Relaxed structures: F-43m ZnTe(110) on Pnma LaYO3(001)

2 cells of ZnTe(110) on 1 of LaYO3(001), with [001] along [100]; the film is strained by −0.2% and −1.4% in the plane and +0.5% along its normal. The learned potential PET-MAD placed the film on the substrate, for up to three pairs of terminations. DFT then relaxed up to 6 Å on each side of the interface, with the rest of the substrate held and the rest of the film rigid, and the same atoms of each slab alone.

The strained slab of F-43m ZnTe(110) alone (18 Te and 18 Zn atoms), relaxed in r2SCAN+rVV10:
36
Lattice="6.0746 0 0 0 8.4871 0 0 0 30.72" pbc="T T F"
Te 0.584 2.093 6.521
Te 0.584 6.336 6.521
Zn 5.426 4.215 7.266
Zn 5.426 8.459 7.267
Zn 1.897 2.095 8.795
Zn 1.897 6.339 8.795
Te 3.447 4.215 8.914
Te 3.448 8.46 8.914
Te 0.437 2.086 11.02
Te 0.438 6.329 11.02
Zn 4.969 4.208 11.064
Zn 4.969 8.451 11.064
Zn 1.918 2.077 13.197
Te 3.455 4.2 13.196
Zn 1.918 6.321 13.197
Te 3.455 8.444 13.196
Te 0.418 2.078 15.359
Zn 4.955 4.199 15.36
Te 0.418 6.322 15.359
Zn 4.955 8.443 15.36
Zn 1.918 2.077 17.523
Te 3.455 4.2 17.522
Zn 1.918 6.321 17.523
Te 3.455 8.444 17.522
Te 0.435 2.084 19.699
Zn 4.965 4.204 19.653
Te 0.435 6.327 19.699
Zn 4.965 8.448 19.653
Te 3.445 4.211 21.807
Te 3.445 8.455 21.807
Zn 1.893 2.089 21.926
Zn 1.893 6.332 21.926
Zn 5.42 4.211 23.458
Zn 5.42 8.455 23.458
Te 0.582 2.09 24.199
Te 0.582 6.334 24.199
